Relaxed structures from a DFT study of SF6 adsorbed on TiN(111), with a full layer of O in the places of the next N, and H on one O in three

They can include metastable forms and reference structures, such as a clean host or a free molecule. Learned potentials proposed many of the starting structures, and made any amorphous part.

A slab (F6H4N36O24STi48), relaxed in r2SCAN+rVV10 with the first 48 atoms held:
119
Lattice="10.3475 0 0 -5.1737 8.9612 0 0 0 31" pbc="T T F"
O 1.725 0 5
O 6.898 0 5
O -0.862 1.494 5
O 4.311 1.494 5
O 1.725 2.987 5
O 6.898 2.987 5
O -0.862 4.481 5
O 4.311 4.481 5
O -3.449 5.974 5
O 1.725 5.974 5
O -0.862 7.468 5
O 4.311 7.468 5
Ti 3.449 0 5.95
Ti 8.623 0 5.95
Ti 0.862 1.494 5.95
Ti 6.036 1.494 5.95
Ti -1.725 2.987 5.95
Ti 3.449 2.987 5.95
Ti 0.862 4.481 5.95
Ti 6.036 4.481 5.95
Ti -1.725 5.974 5.95
Ti 3.449 5.974 5.95
Ti -4.311 7.468 5.95
Ti 0.862 7.468 5.95
N 0 0 7.17
N 5.174 0 7.17
N 2.587 1.494 7.17
N 7.761 1.494 7.17
N 0 2.987 7.17
N 5.174 2.987 7.17
N -2.587 4.481 7.17
N 2.587 4.481 7.17
N 0 5.974 7.17
N 5.174 5.974 7.17
N -2.587 7.468 7.17
N 2.587 7.468 7.17
Ti 1.725 0 8.389
Ti 6.898 0 8.389
Ti -0.862 1.494 8.389
Ti 4.311 1.494 8.389
Ti 1.725 2.987 8.389
Ti 6.898 2.987 8.389
Ti -0.862 4.481 8.389
Ti 4.311 4.481 8.389
Ti -3.449 5.974 8.389
Ti 1.725 5.974 8.389
Ti -0.862 7.468 8.389
Ti 4.311 7.468 8.389
N 0.861 1.498 9.616
N 6.034 1.498 9.616
N -1.72 2.988 9.616
N 3.454 2.988 9.616
N 0.86 4.477 9.614
N 6.034 4.477 9.614
N -1.726 5.978 9.616
N 3.447 5.978 9.616
N -4.307 7.468 9.615
N 0.866 7.468 9.616
N -1.727 8.957 9.614
N 3.447 8.958 9.613
Ti 2.587 1.493 10.838
Ti 7.759 1.493 10.838
Ti 2.587 4.479 10.839
Ti 7.76 4.479 10.839
Ti -0.001 5.973 10.839
Ti 5.173 5.973 10.838
Ti 0 8.96 10.839
Ti 5.173 8.96 10.836
Ti 0.001 2.989 10.857
Ti 5.175 2.989 10.857
Ti -2.586 7.469 10.856
Ti 2.588 7.469 10.856
N -0.858 1.502 12.067
N 4.316 1.501 12.069
N 1.712 2.987 12.07
N 6.886 2.987 12.071
N -0.856 4.469 12.071
N 4.318 4.469 12.071
N -3.444 5.981 12.068
N 1.729 5.982 12.069
N -0.875 7.467 12.07
N 4.298 7.467 12.068
N 1.73 8.95 12.07
N -3.442 8.95 12.068
Ti 0.904 1.425 13.247
Ti 5.955 7.467 13.248
Ti 3.49 0.071 13.259
Ti 8.662 0.071 13.254
Ti 6.077 1.423 13.251
Ti 3.368 2.987 13.251
Ti 8.542 2.987 13.252
Ti 0.903 4.552 13.259
Ti 6.077 4.552 13.258
Ti -1.684 5.904 13.25
Ti 3.49 5.904 13.251
Ti 0.781 7.468 13.252
O 2.583 1.489 14.274
O 7.761 1.489 14.273
O 2.585 4.478 14.273
O 7.759 4.478 14.273
O -0.002 5.97 14.273
O 5.173 5.973 14.273
O -0.003 8.959 14.273
O 5.171 8.958 14.261
O -0.001 2.983 14.384
O 5.172 2.984 14.385
O -2.589 7.464 14.384
O 2.586 7.465 14.384
H 0 2.973 15.347
H 5.17 2.978 15.348
H -2.592 7.457 15.346
H 2.589 7.463 15.347
F -0.607 1.119 16.901
F 4.503 7.85 16.892
F -3.881 8.911 16.889
S 5.182 8.943 17.798
F 9.074 0.017 18.713
F 0.686 1.072 18.711
F 5.794 7.808 18.702

A slab (F6H4N36O24STi48), relaxed in r2SCAN+rVV10 with the first 48 atoms held:
119
Lattice="10.3475 0 0 -5.1737 8.9612 0 0 0 31" pbc="T T F"
O 1.725 0 5
O 6.898 0 5
O -0.862 1.494 5
O 4.311 1.494 5
O 1.725 2.987 5
O 6.898 2.987 5
O -0.862 4.481 5
O 4.311 4.481 5
O -3.449 5.974 5
O 1.725 5.974 5
O -0.862 7.468 5
O 4.311 7.468 5
Ti 3.449 0 5.95
Ti 8.623 0 5.95
Ti 0.862 1.494 5.95
Ti 6.036 1.494 5.95
Ti -1.725 2.987 5.95
Ti 3.449 2.987 5.95
Ti 0.862 4.481 5.95
Ti 6.036 4.481 5.95
Ti -1.725 5.974 5.95
Ti 3.449 5.974 5.95
Ti -4.311 7.468 5.95
Ti 0.862 7.468 5.95
N 0 0 7.17
N 5.174 0 7.17
N 2.587 1.494 7.17
N 7.761 1.494 7.17
N 0 2.987 7.17
N 5.174 2.987 7.17
N -2.587 4.481 7.17
N 2.587 4.481 7.17
N 0 5.974 7.17
N 5.174 5.974 7.17
N -2.587 7.468 7.17
N 2.587 7.468 7.17
Ti 1.725 0 8.389
Ti 6.898 0 8.389
Ti -0.862 1.494 8.389
Ti 4.311 1.494 8.389
Ti 1.725 2.987 8.389
Ti 6.898 2.987 8.389
Ti -0.862 4.481 8.389
Ti 4.311 4.481 8.389
Ti -3.449 5.974 8.389
Ti 1.725 5.974 8.389
Ti -0.862 7.468 8.389
Ti 4.311 7.468 8.389
N 0.861 1.498 9.616
N 6.034 1.497 9.616
N -1.72 2.987 9.616
N 3.453 2.987 9.616
N 0.86 4.477 9.613
N 6.034 4.477 9.613
N -1.726 5.978 9.616
N 3.447 5.978 9.616
N -4.307 7.468 9.615
N 0.866 7.468 9.616
N -1.726 8.958 9.614
N 3.447 8.958 9.613
Ti 0 0 10.838
Ti 2.586 1.493 10.839
Ti 7.76 1.493 10.839
Ti -2.587 4.479 10.837
Ti 2.586 4.479 10.838
Ti -0.001 5.973 10.839
Ti 5.173 5.973 10.836
Ti 0 8.96 10.839
Ti 0.001 2.989 10.857
Ti 5.175 2.989 10.856
Ti -2.585 7.47 10.857
Ti 2.588 7.47 10.856
N -0.857 1.501 12.069
N 4.316 1.502 12.069
N 1.712 2.987 12.07
N 6.886 2.986 12.069
N -0.856 4.469 12.07
N 4.318 4.469 12.068
N -3.443 5.982 12.067
N 1.729 5.982 12.068
N -0.875 7.468 12.07
N 4.298 7.468 12.068
N 1.731 8.95 12.07
N -3.442 8.951 12.069
Ti 3.489 5.904 13.247
Ti 5.956 7.469 13.247
Ti 3.49 0.071 13.259
Ti 8.664 0.071 13.259
Ti 0.903 1.423 13.25
Ti 6.077 1.423 13.252
Ti 3.369 2.988 13.251
Ti 8.542 2.988 13.25
Ti 0.904 4.552 13.258
Ti 6.078 4.55 13.254
Ti -1.684 5.904 13.251
Ti 0.782 7.468 13.252
O 2.585 1.49 14.272
O 7.76 1.49 14.273
O 2.587 4.479 14.273
O 7.757 4.479 14.273
O -0.001 5.971 14.273
O 5.173 5.971 14.26
O -0.002 8.958 14.273
O 5.172 8.956 14.273
O -0.001 2.984 14.384
O 5.173 2.986 14.384
O -2.59 7.464 14.384
O 2.587 7.463 14.384
H -0.005 2.978 15.346
H 5.172 2.986 15.347
H -2.599 7.457 15.347
H 2.588 7.453 15.347
F 5.84 4.858 16.889
F 3.891 5.943 16.889
F 5.805 7.088 16.894
S 5.178 5.961 17.795
F 4.55 4.836 18.701
F 6.462 5.977 18.707
F 4.518 7.062 18.707

A slab (F6H4N36O24STi48), relaxed in r2SCAN+rVV10 with the first 48 atoms held:
119
Lattice="10.3475 0 0 -5.1737 8.9612 0 0 0 31" pbc="T T F"
O 1.725 0 5
O 6.898 0 5
O -0.862 1.494 5
O 4.311 1.494 5
O 1.725 2.987 5
O 6.898 2.987 5
O -0.862 4.481 5
O 4.311 4.481 5
O -3.449 5.974 5
O 1.725 5.974 5
O -0.862 7.468 5
O 4.311 7.468 5
Ti 3.449 0 5.95
Ti 8.623 0 5.95
Ti 0.862 1.494 5.95
Ti 6.036 1.494 5.95
Ti -1.725 2.987 5.95
Ti 3.449 2.987 5.95
Ti 0.862 4.481 5.95
Ti 6.036 4.481 5.95
Ti -1.725 5.974 5.95
Ti 3.449 5.974 5.95
Ti -4.311 7.468 5.95
Ti 0.862 7.468 5.95
N 0 0 7.17
N 5.174 0 7.17
N 2.587 1.494 7.17
N 7.761 1.494 7.17
N 0 2.987 7.17
N 5.174 2.987 7.17
N -2.587 4.481 7.17
N 2.587 4.481 7.17
N 0 5.974 7.17
N 5.174 5.974 7.17
N -2.587 7.468 7.17
N 2.587 7.468 7.17
Ti 1.725 0 8.389
Ti 6.898 0 8.389
Ti -0.862 1.494 8.389
Ti 4.311 1.494 8.389
Ti 1.725 2.987 8.389
Ti 6.898 2.987 8.389
Ti -0.862 4.481 8.389
Ti 4.311 4.481 8.389
Ti -3.449 5.974 8.389
Ti 1.725 5.974 8.389
Ti -0.862 7.468 8.389
Ti 4.311 7.468 8.389
N 0.86 1.498 9.616
N 6.034 1.498 9.616
N -1.72 2.988 9.616
N 3.453 2.988 9.616
N 0.86 4.477 9.614
N 6.034 4.477 9.614
N -1.726 5.978 9.616
N 3.448 5.978 9.616
N -4.308 7.468 9.616
N 0.867 7.468 9.616
N -1.727 8.958 9.613
N 3.447 8.958 9.614
Ti 0 -0.001 10.839
Ti 5.173 -0.001 10.836
Ti 2.586 1.493 10.838
Ti 7.761 1.493 10.838
Ti -2.587 4.479 10.839
Ti 2.586 4.48 10.839
Ti -0.001 5.973 10.838
Ti 5.173 5.973 10.839
Ti 0.001 2.989 10.857
Ti 5.175 2.99 10.856
Ti -2.586 7.47 10.856
Ti 2.588 7.47 10.856
N -0.858 1.502 12.069
N 4.316 1.502 12.067
N 1.712 2.987 12.07
N 6.886 2.988 12.069
N -0.856 4.47 12.07
N 4.318 4.47 12.07
N -3.445 5.982 12.069
N 1.73 5.982 12.068
N -0.875 7.467 12.068
N 4.299 7.468 12.07
N -3.443 8.95 12.069
N 1.732 8.95 12.068
Ti 6.078 1.425 13.247
Ti 0.782 7.467 13.247
Ti 3.488 0.071 13.254
Ti 8.664 0.071 13.259
Ti 0.903 1.424 13.251
Ti 3.368 2.987 13.252
Ti 8.542 2.987 13.251
Ti 0.903 4.552 13.258
Ti 6.077 4.552 13.259
Ti -1.684 5.904 13.251
Ti 3.49 5.904 13.251
Ti 5.955 7.468 13.251
O 2.587 1.489 14.273
O 7.757 1.49 14.273
O 2.585 4.478 14.273
O 7.759 4.478 14.273
O -0.001 5.973 14.273
O 5.172 5.971 14.273
O -0.002 8.959 14.26
O 5.172 8.959 14.273
O -0.002 2.984 14.385
O 5.172 2.983 14.384
O -2.587 7.465 14.384
O 2.584 7.465 14.384
H -0.005 2.978 15.348
H 5.172 2.973 15.347
H -2.589 7.464 15.347
H 2.575 7.459 15.347
F 5.803 1.113 16.9
F 0.64 7.843 16.898
F -1.297 8.949 16.897
S -0.01 8.954 17.803
F 6.448 0 18.714
F 4.514 1.102 18.713
F -0.647 7.837 18.712

A slab (F6H4N36O24STi48), relaxed in r2SCAN+rVV10 with the first 48 atoms held:
119
Lattice="10.3475 0 0 -5.1737 8.9612 0 0 0 31" pbc="T T F"
O 1.725 0 5
O 6.898 0 5
O -0.862 1.494 5
O 4.311 1.494 5
O 1.725 2.987 5
O 6.898 2.987 5
O -0.862 4.481 5
O 4.311 4.481 5
O -3.449 5.974 5
O 1.725 5.974 5
O -0.862 7.468 5
O 4.311 7.468 5
Ti 3.449 0 5.95
Ti 8.623 0 5.95
Ti 0.862 1.494 5.95
Ti 6.036 1.494 5.95
Ti -1.725 2.987 5.95
Ti 3.449 2.987 5.95
Ti 0.862 4.481 5.95
Ti 6.036 4.481 5.95
Ti -1.725 5.974 5.95
Ti 3.449 5.974 5.95
Ti -4.311 7.468 5.95
Ti 0.862 7.468 5.95
N 0 0 7.17
N 5.174 0 7.17
N 2.587 1.494 7.17
N 7.761 1.494 7.17
N 0 2.987 7.17
N 5.174 2.987 7.17
N -2.587 4.481 7.17
N 2.587 4.481 7.17
N 0 5.974 7.17
N 5.174 5.974 7.17
N -2.587 7.468 7.17
N 2.587 7.468 7.17
Ti 1.725 0 8.389
Ti 6.898 0 8.389
Ti -0.862 1.494 8.389
Ti 4.311 1.494 8.389
Ti 1.725 2.987 8.389
Ti 6.898 2.987 8.389
Ti -0.862 4.481 8.389
Ti 4.311 4.481 8.389
Ti -3.449 5.974 8.389
Ti 1.725 5.974 8.389
Ti -0.862 7.468 8.389
Ti 4.311 7.468 8.389
N 0.861 1.498 9.616
N 6.034 1.498 9.616
N -1.72 2.988 9.616
N 3.453 2.988 9.616
N 0.86 4.477 9.614
N 6.034 4.477 9.614
N -1.726 5.978 9.616
N 3.447 5.978 9.616
N -4.307 7.468 9.616
N 0.866 7.468 9.616
N -1.727 8.958 9.614
N 3.447 8.958 9.614
Ti 0 -0.001 10.838
Ti 5.173 -0.001 10.838
Ti 2.586 1.493 10.838
Ti 7.76 1.493 10.838
Ti 2.587 4.479 10.838
Ti 7.76 4.479 10.838
Ti -0.001 5.973 10.838
Ti 5.173 5.973 10.838
Ti 0.001 2.989 10.857
Ti 5.175 2.989 10.857
Ti -2.586 7.47 10.857
Ti 2.588 7.47 10.857
N -0.858 1.502 12.069
N 4.316 1.502 12.069
N 1.712 2.987 12.07
N 6.886 2.987 12.07
N -0.856 4.469 12.07
N 4.318 4.469 12.07
N -3.445 5.982 12.068
N 1.73 5.982 12.068
N -0.875 7.468 12.069
N 4.298 7.468 12.069
N -3.443 8.95 12.069
N 1.731 8.95 12.069
Ti 6.077 1.424 13.25
Ti -1.684 5.904 13.25
Ti 0.782 7.468 13.249
Ti 5.955 7.468 13.249
Ti 3.49 0.071 13.257
Ti 8.664 0.071 13.257
Ti 0.903 1.423 13.251
Ti 3.368 2.987 13.251
Ti 8.542 2.988 13.251
Ti 0.904 4.552 13.257
Ti 6.077 4.552 13.258
Ti 3.49 5.904 13.25
O 2.586 1.49 14.274
O 7.759 1.49 14.273
O 2.585 4.478 14.273
O 7.759 4.479 14.274
O -0.001 5.971 14.269
O 5.172 5.971 14.272
O -0.001 8.959 14.269
O 5.172 8.958 14.272
O -0.002 2.984 14.385
O 5.172 2.984 14.385
O -2.592 7.465 14.379
O 2.586 7.465 14.384
H -0.005 2.978 15.347
H 5.169 2.979 15.347
H -2.601 7.457 15.341
H 2.59 7.46 15.346
F 0.646 7.442 16.859
F -1.301 6.363 16.993
F -1.261 8.587 17.006
S -0.566 7.458 17.858
F 0.119 6.326 18.708
F 0.16 8.554 18.721
F -1.78 7.474 18.862

A slab (F6H4N36O24STi48), relaxed in r2SCAN+rVV10 with the first 48 atoms held:
119
Lattice="10.3475 0 0 -5.1737 8.9612 0 0 0 31" pbc="T T F"
O 1.725 0 5
O 6.898 0 5
O -0.862 1.494 5
O 4.311 1.494 5
O 1.725 2.987 5
O 6.898 2.987 5
O -0.862 4.481 5
O 4.311 4.481 5
O -3.449 5.974 5
O 1.725 5.974 5
O -0.862 7.468 5
O 4.311 7.468 5
Ti 3.449 0 5.95
Ti 8.623 0 5.95
Ti 0.862 1.494 5.95
Ti 6.036 1.494 5.95
Ti -1.725 2.987 5.95
Ti 3.449 2.987 5.95
Ti 0.862 4.481 5.95
Ti 6.036 4.481 5.95
Ti -1.725 5.974 5.95
Ti 3.449 5.974 5.95
Ti -4.311 7.468 5.95
Ti 0.862 7.468 5.95
N 0 0 7.17
N 5.174 0 7.17
N 2.587 1.494 7.17
N 7.761 1.494 7.17
N 0 2.987 7.17
N 5.174 2.987 7.17
N -2.587 4.481 7.17
N 2.587 4.481 7.17
N 0 5.974 7.17
N 5.174 5.974 7.17
N -2.587 7.468 7.17
N 2.587 7.468 7.17
Ti 1.725 0 8.389
Ti 6.898 0 8.389
Ti -0.862 1.494 8.389
Ti 4.311 1.494 8.389
Ti 1.725 2.987 8.389
Ti 6.898 2.987 8.389
Ti -0.862 4.481 8.389
Ti 4.311 4.481 8.389
Ti -3.449 5.974 8.389
Ti 1.725 5.974 8.389
Ti -0.862 7.468 8.389
Ti 4.311 7.468 8.389
N 0.863 1.488 9.619
N 6.036 1.503 9.62
N -1.709 2.971 9.602
N 3.465 3.006 9.601
N 0.864 4.474 9.62
N 6.037 4.487 9.619
N -1.729 5.978 9.614
N 3.451 5.982 9.619
N -4.306 7.468 9.61
N 0.847 7.467 9.597
N -1.732 8.957 9.611
N 3.451 8.955 9.617
Ti 2.616 1.534 10.789
Ti 7.778 1.482 10.844
Ti -2.558 4.437 10.796
Ti 2.61 4.492 10.845
Ti -0.011 5.973 10.832
Ti 2.53 7.473 10.817
Ti -0.01 8.959 10.826
Ti 0.007 2.964 10.861
Ti 5.179 3.021 10.865
Ti 5.192 6.023 10.884
Ti -2.629 7.47 10.892
Ti 5.194 8.914 10.874
N 1.753 0.032 12.023
N -3.422 5.942 12.026
N 4.253 7.469 12.02
N -0.854 1.498 12.065
N 4.309 1.506 12.065
N 1.717 2.989 12.07
N 6.89 2.99 12.074
N -0.862 4.47 12.072
N 4.323 4.478 12.073
N 1.725 5.987 12.07
N -0.874 7.468 12.054
N 1.727 8.945 12.067
Ti 3.426 0.044 13.211
Ti 8.687 0.019 13.2
Ti 0.91 1.399 13.203
Ti 6.081 4.589 13.215
Ti -1.744 5.938 13.211
Ti 3.513 5.961 13.203
Ti 6.076 1.414 13.255
Ti 3.352 2.986 13.281
Ti 8.533 3.001 13.287
Ti 0.892 4.566 13.28
Ti 0.771 7.478 13.275
O 7.763 1.481 14.237
O 2.59 4.488 14.243
O 2.591 1.488 14.253
O -2.586 4.487 14.26
O -0.025 5.98 14.253
O -0.026 8.957 14.251
O 0.026 0 14.363
O -0.001 2.972 14.356
O 5.173 2.99 14.367
O 5.195 5.981 14.39
O -2.596 7.469 14.449
O 2.573 7.468 14.357
H 0.027 2.831 15.32
H 5.182 2.985 15.33
H -2.117 7.476 15.293
H 2.735 7.47 15.317
Ti 5.701 7.482 15.311
F 4.225 7.549 16.414
F -3.567 7.525 16.759
F 0.167 1.93 16.88
F 8.391 1.167 17.042
S 9.615 0.899 17.962
F -0.827 2.138 18.907
F 8.631 0.083 18.983

A slab (F6H4N36O24STi48), relaxed in r2SCAN+rVV10 with the first 48 atoms held:
119
Lattice="10.3475 0 0 -5.1737 8.9612 0 0 0 31" pbc="T T F"
O 1.725 0 5
O 6.898 0 5
O -0.862 1.494 5
O 4.311 1.494 5
O 1.725 2.987 5
O 6.898 2.987 5
O -0.862 4.481 5
O 4.311 4.481 5
O -3.449 5.974 5
O 1.725 5.974 5
O -0.862 7.468 5
O 4.311 7.468 5
Ti 3.449 0 5.95
Ti 8.623 0 5.95
Ti 0.862 1.494 5.95
Ti 6.036 1.494 5.95
Ti -1.725 2.987 5.95
Ti 3.449 2.987 5.95
Ti 0.862 4.481 5.95
Ti 6.036 4.481 5.95
Ti -1.725 5.974 5.95
Ti 3.449 5.974 5.95
Ti -4.311 7.468 5.95
Ti 0.862 7.468 5.95
N 0 0 7.17
N 5.174 0 7.17
N 2.587 1.494 7.17
N 7.761 1.494 7.17
N 0 2.987 7.17
N 5.174 2.987 7.17
N -2.587 4.481 7.17
N 2.587 4.481 7.17
N 0 5.974 7.17
N 5.174 5.974 7.17
N -2.587 7.468 7.17
N 2.587 7.468 7.17
Ti 1.725 0 8.389
Ti 6.898 0 8.389
Ti -0.862 1.494 8.389
Ti 4.311 1.494 8.389
Ti 1.725 2.987 8.389
Ti 6.898 2.987 8.389
Ti -0.862 4.481 8.389
Ti 4.311 4.481 8.389
Ti -3.449 5.974 8.389
Ti 1.725 5.974 8.389
Ti -0.862 7.468 8.389
Ti 4.311 7.468 8.389
N 0.867 1.492 9.619
N 6.028 1.496 9.619
N -1.718 2.984 9.62
N 3.456 2.981 9.619
N 0.869 4.459 9.601
N 6.044 4.495 9.595
N -1.724 5.982 9.613
N 3.445 5.979 9.62
N -4.306 7.473 9.614
N 0.858 7.472 9.618
N -1.728 8.959 9.609
N 3.427 8.956 9.602
Ti 7.742 1.482 10.841
Ti 5.204 3.037 10.817
Ti -2.581 4.493 10.829
Ti 2.586 4.458 10.84
Ti 0.023 5.929 10.792
Ti 5.182 5.984 10.827
Ti 5.122 8.959 10.796
Ti 5.122 0.009 10.878
Ti 2.62 1.457 10.881
Ti 0.024 2.973 10.866
Ti -2.563 7.508 10.9
Ti 2.561 7.481 10.865
N 4.34 1.543 12.023
N -0.848 7.428 12.022
N -3.491 8.954 12.026
N -0.856 1.498 12.076
N 1.716 2.979 12.07
N 6.882 2.995 12.067
N -0.85 4.476 12.066
N 4.326 4.473 12.068
N -3.443 5.986 12.053
N 1.729 5.982 12.067
N 4.302 7.477 12.071
N 1.727 8.954 12.069
Ti 0.935 1.404 13.212
Ti 6.016 1.433 13.202
Ti 3.406 2.945 13.204
Ti -1.681 5.979 13.207
Ti -4.326 7.509 13.215
Ti 0.758 7.489 13.199
Ti 8.675 0.084 13.305
Ti 8.537 3 13.255
Ti 0.917 4.56 13.27
Ti 6.089 4.566 13.284
Ti 3.504 5.913 13.265
O 7.748 1.494 14.24
O -2.579 4.499 14.246
O 2.593 4.475 14.238
O 5.188 5.988 14.249
O 0.001 5.972 14.274
O -5.169 8.953 14.258
O 2.573 1.474 14.379
O 0.001 2.987 14.365
O 5.184 3.004 14.354
O 2.577 7.466 14.351
O -0.016 8.937 14.378
O -2.583 7.466 14.452
Ti 3.64 0.329 15.336
H 5.102 2.864 15.315
H -0.016 2.983 15.329
H -2.817 7.051 15.299
H 2.446 7.4 15.317
F 4.366 1.602 16.4
F 0.857 4.921 16.707
S 0.081 6.274 16.847
F -2.042 8.302 16.765
F -1.317 5.401 16.933
F 1.665 7.033 16.85
F 0.109 6.377 18.401

A slab (F6H4N36O24STi48), relaxed in r2SCAN+rVV10 with the first 48 atoms held:
119
Lattice="10.3475 0 0 -5.1737 8.9612 0 0 0 31" pbc="T T F"
O 1.725 0 5
O 6.898 0 5
O -0.862 1.494 5
O 4.311 1.494 5
O 1.725 2.987 5
O 6.898 2.987 5
O -0.862 4.481 5
O 4.311 4.481 5
O -3.449 5.974 5
O 1.725 5.974 5
O -0.862 7.468 5
O 4.311 7.468 5
Ti 3.449 0 5.95
Ti 8.623 0 5.95
Ti 0.862 1.494 5.95
Ti 6.036 1.494 5.95
Ti -1.725 2.987 5.95
Ti 3.449 2.987 5.95
Ti 0.862 4.481 5.95
Ti 6.036 4.481 5.95
Ti -1.725 5.974 5.95
Ti 3.449 5.974 5.95
Ti -4.311 7.468 5.95
Ti 0.862 7.468 5.95
N 0 0 7.17
N 5.174 0 7.17
N 2.587 1.494 7.17
N 7.761 1.494 7.17
N 0 2.987 7.17
N 5.174 2.987 7.17
N -2.587 4.481 7.17
N 2.587 4.481 7.17
N 0 5.974 7.17
N 5.174 5.974 7.17
N -2.587 7.468 7.17
N 2.587 7.468 7.17
Ti 1.725 0 8.389
Ti 6.898 0 8.389
Ti -0.862 1.494 8.389
Ti 4.311 1.494 8.389
Ti 1.725 2.987 8.389
Ti 6.898 2.987 8.389
Ti -0.862 4.481 8.389
Ti 4.311 4.481 8.389
Ti -3.449 5.974 8.389
Ti 1.725 5.974 8.389
Ti -0.862 7.468 8.389
Ti 4.311 7.468 8.389
N 3.45 0.007 9.618
N 0.866 1.503 9.618
N 6.031 1.498 9.613
N 3.454 2.988 9.611
N 8.607 2.988 9.597
N 0.865 4.475 9.618
N 6.027 4.478 9.612
N -1.724 5.983 9.621
N 3.45 5.968 9.62
N -4.295 7.485 9.601
N 0.878 7.451 9.602
N 3.449 8.954 9.619
Ti 0.022 0.014 10.84
Ti 7.75 1.496 10.829
Ti -0.058 2.991 10.817
Ti 7.748 4.478 10.825
Ti 0.019 5.964 10.848
Ti 5.202 6.018 10.794
Ti 0.03 8.919 10.795
Ti 2.606 1.543 10.884
Ti 5.132 2.989 10.894
Ti 2.607 4.435 10.879
Ti 2.594 7.443 10.864
Ti -2.579 7.501 10.863
N 4.336 1.463 12.025
N 1.664 2.988 12.021
N 4.34 4.516 12.027
N -0.861 1.51 12.061
N 6.887 2.989 12.053
N -0.857 4.465 12.067
N -3.449 5.986 12.065
N 1.737 5.979 12.074
N -0.869 7.47 12.074
N 4.305 7.463 12.068
N -3.438 8.956 12.071
N 1.719 8.953 12.065
Ti 3.5 0.104 13.214
Ti 8.658 0.069 13.239
Ti 0.92 1.476 13.199
Ti 6.008 1.466 13.207
Ti 0.937 4.496 13.214
Ti 6.01 4.517 13.218
Ti 3.49 5.865 13.227
Ti 8.539 2.998 13.267
Ti -1.686 5.89 13.259
Ti 0.774 7.477 13.288
Ti 5.935 7.468 13.284
O -0.002 0.009 14.238
O 7.737 4.476 14.243
O 0 5.962 14.237
O 5.182 0.01 14.264
O 7.737 1.486 14.269
O 5.182 5.969 14.256
O 2.588 7.465 14.35
O 2.602 1.486 14.378
O -0.018 2.983 14.354
O 5.177 3.003 14.449
O 2.62 4.468 14.377
O -2.587 7.468 14.365
H 0.145 2.982 15.315
Ti 3.075 2.96 15.347
H 5.663 3.034 15.294
H -2.577 7.462 15.329
H 2.609 7.579 15.319
F 1.598 2.996 16.398
S 7.321 1.201 16.763
F 8.851 1.503 16.755
F 4.175 2.806 16.758
F 7.054 2.853 16.765
F 2.594 8.48 16.858
F 7.129 1.179 18.312

A slab (F6H4N36O24STi48), relaxed in rev-vdW-DF2 with the first 48 atoms held:
119
Lattice="10.362 0 0 -5.181 8.9737 0 0 0 31.0434" pbc="T T F"
O 1.727 0 5.007
O 6.908 0 5.007
O -0.863 1.496 5.007
O 4.317 1.496 5.007
O 1.727 2.991 5.007
O 6.908 2.991 5.007
O -0.863 4.487 5.007
O 4.317 4.487 5.007
O -3.454 5.982 5.007
O 1.727 5.982 5.007
O -0.863 7.479 5.007
O 4.317 7.479 5.007
Ti 3.454 0 5.958
Ti 8.635 0 5.958
Ti 0.863 1.496 5.958
Ti 6.045 1.496 5.958
Ti -1.727 2.991 5.958
Ti 3.454 2.991 5.958
Ti 0.863 4.487 5.958
Ti 6.045 4.487 5.958
Ti -1.727 5.982 5.958
Ti 3.454 5.982 5.958
Ti -4.317 7.479 5.958
Ti 0.863 7.479 5.958
N 0 0 7.18
N 5.181 0 7.18
N 2.591 1.496 7.18
N 7.772 1.496 7.18
N 0 2.991 7.18
N 5.181 2.991 7.18
N -2.591 4.487 7.18
N 2.591 4.487 7.18
N 0 5.982 7.18
N 5.181 5.982 7.18
N -2.591 7.479 7.18
N 2.591 7.479 7.18
Ti 1.727 0 8.401
Ti 6.908 0 8.401
Ti -0.863 1.496 8.401
Ti 4.317 1.496 8.401
Ti 1.727 2.991 8.401
Ti 6.908 2.991 8.401
Ti -0.863 4.487 8.401
Ti 4.317 4.487 8.401
Ti -3.454 5.982 8.401
Ti 1.727 5.982 8.401
Ti -0.863 7.479 8.401
Ti 4.317 7.479 8.401
N 0.862 1.5 9.628
N 6.042 1.5 9.629
N -1.723 2.992 9.629
N 3.459 2.993 9.629
N 0.862 4.484 9.627
N 6.043 4.483 9.627
N -1.728 5.986 9.629
N 3.452 5.987 9.629
N -4.313 7.479 9.628
N 0.867 7.479 9.629
N -1.729 8.97 9.627
N 3.451 8.97 9.626
Ti 0 0 10.849
Ti 5.181 0 10.854
Ti 2.591 1.496 10.851
Ti 7.771 1.496 10.851
Ti 0.002 2.994 10.87
Ti 5.182 2.993 10.871
Ti -2.59 4.486 10.854
Ti 2.591 4.487 10.854
Ti 0 5.982 10.854
Ti 5.181 5.982 10.851
Ti -2.589 7.48 10.87
Ti 2.591 7.48 10.87
N -0.859 1.505 12.08
N 4.322 1.504 12.083
N 1.715 2.993 12.084
N 6.896 2.991 12.084
N -0.857 4.476 12.086
N 4.324 4.476 12.084
N -3.448 5.99 12.082
N 1.732 5.991 12.085
N -0.876 7.478 12.086
N 4.305 7.478 12.081
N -3.446 8.963 12.081
N 1.733 8.963 12.084
Ti 3.495 0.07 13.276
Ti 8.675 0.07 13.271
Ti 0.904 1.428 13.264
Ti 6.085 1.428 13.268
Ti 3.375 2.991 13.268
Ti 8.556 2.992 13.269
Ti 0.904 4.557 13.278
Ti 6.085 4.558 13.275
Ti -1.687 5.914 13.272
Ti 3.494 5.915 13.269
Ti 0.785 7.479 13.271
Ti 5.966 7.478 13.264
O 2.587 1.493 14.295
O 7.772 1.491 14.295
O 2.59 4.484 14.296
O 7.769 4.484 14.296
O -0.001 5.98 14.297
O 5.181 5.982 14.295
O -0.002 8.972 14.296
O 5.18 8.971 14.282
O -0.001 2.985 14.409
O 5.18 2.989 14.41
O -2.595 7.477 14.409
O 2.593 7.478 14.41
H -0.003 2.956 15.383
H 5.177 2.984 15.383
H -2.618 7.486 15.382
H 2.61 7.483 15.383
F -0.511 1.182 17.036
F 4.495 7.886 17.029
F -3.814 8.869 17.003
S -5.111 8.966 17.951
F 9.139 0.091 18.894
F 0.826 1.069 18.867
F 5.83 7.779 18.86
